Relaxed structures: Fm-3m LaS(100) on I4/mmm Hf3Te2(001)

4 cells of LaS(100) on 5 of Hf3Te2(001), with [01-1] along [2-10]; the film is strained by −0.8% and −0.8% in the plane and +0.5% along its normal. The learned potential PET-MAD placed the film on the substrate, for up to three pairs of terminations. DFT then relaxed up to 6 Å on each side of the interface, with the rest of the substrate held and the rest of the film rigid, and the same atoms of each slab alone.

The interface (30 Hf, 16 La, 16 S and 20 Te atoms), relaxed in r2SCAN+rVV10:
82
Lattice="3.6801 7.3601 0 -7.3601 3.6801 0 0 0 40.32" pbc="T T F"
Te -1.835 1.838 6.573
Te -5.515 5.519 6.573
Te -1.835 5.519 6.573
Te 1.845 5.519 6.573
Te -1.835 9.198 6.573
Hf -7.358 3.678 7.895
Hf -3.678 3.678 7.895
Hf 0.002 3.678 7.895
Hf -3.678 7.358 7.895
Hf 0.002 7.358 7.895
Hf -1.838 1.838 9.579
Hf -5.518 5.518 9.579
Hf -1.838 5.518 9.579
Hf 1.842 5.518 9.579
Hf -1.838 9.198 9.579
Hf 0 0 11.279
Hf -3.68 3.68 11.279
Hf 0 3.68 11.279
Hf -3.68 7.36 11.279
Hf 0 7.36 11.279
Te -1.84 1.84 12.594
Te -5.52 5.52 12.594
Te -1.84 5.52 12.594
Te 1.84 5.52 12.594
Te -1.84 9.2 12.594
Te 0 0 15.677
Te -3.68 3.68 15.677
Te 0 3.68 15.677
Te -3.68 7.36 15.677
Te 0 7.36 15.677
Hf -1.84 1.84 16.991
Hf -5.52 5.52 16.991
Hf -1.84 5.52 16.991
Hf 1.84 5.52 16.991
Hf -1.84 9.2 16.991
Hf -3.668 3.689 18.692
Hf -0.011 3.671 18.693
Hf -3.689 7.372 18.693
Hf 0 7.361 18.689
Hf -3.671 11.029 18.692
Hf -1.836 1.832 20.34
Hf -5.52 5.521 20.34
Hf -1.844 5.53 20.341
Hf 1.831 5.517 20.34
Hf -1.831 9.204 20.341
Te -7.335 3.675 21.718
Te -3.674 3.705 21.717
Te -0.007 3.656 21.718
Te -3.705 7.368 21.718
Te 0 7.36 21.684
La -1.844 3.695 24.627
La -5.525 5.536 24.555
La -3.684 9.214 24.627
S -0.929 0.959 24.945
S -4.629 2.771 24.947
S 0.94 4.622 24.946
S -2.759 6.43 24.948
La -0.005 7.376 24.897
S -1.844 3.696 27.626
S -5.524 5.536 27.59
S -3.685 9.216 27.626
S -0.004 7.376 27.752
La -0.918 0.942 27.851
La -4.611 2.783 27.852
La 0.921 4.609 27.852
La -2.771 6.45 27.852
S -0.925 0.935 30.689
S -4.605 2.776 30.689
La -1.844 3.696 30.698
S 0.915 4.615 30.689
La -5.524 5.536 30.698
S -2.765 6.455 30.689
La -0.004 7.376 30.698
La -3.684 9.216 30.698
La -0.925 0.936 33.505
La -4.605 2.776 33.505
La 0.915 4.616 33.505
La -2.765 6.456 33.505
S -1.844 3.695 33.756
S -5.524 5.535 33.756
S -0.004 7.375 33.756
S -3.684 9.215 33.756

The strained slab of Fm-3m LaS(100) alone (16 La and 16 S atoms), relaxed in r2SCAN+rVV10:
32
Lattice="3.6801 7.3601 0 -7.3601 3.6801 0 0 0 22.4" pbc="T T F"
S -0.925 0.939 6.692
S -4.605 2.78 6.692
S 0.915 4.619 6.692
S -2.765 6.46 6.692
La -1.845 3.699 6.962
La -5.525 5.539 6.962
La -0.005 7.379 6.962
La -3.685 9.219 6.962
La -0.925 0.938 9.749
La -4.605 2.778 9.75
La 0.916 4.618 9.75
La -2.765 6.458 9.75
S -1.844 3.698 9.759
S -5.525 5.538 9.759
S -0.004 7.378 9.759
S -3.684 9.218 9.759
S -0.925 0.936 12.656
S -4.605 2.776 12.656
La -1.844 3.696 12.665
S 0.915 4.616 12.656
La -5.524 5.536 12.665
S -2.765 6.456 12.656
La -0.004 7.376 12.665
La -3.684 9.216 12.665
La -0.925 0.936 15.471
La -4.605 2.776 15.471
La 0.915 4.616 15.471
La -2.765 6.456 15.471
S -1.844 3.695 15.723
S -5.524 5.535 15.723
S -0.004 7.375 15.723
S -3.684 9.215 15.723
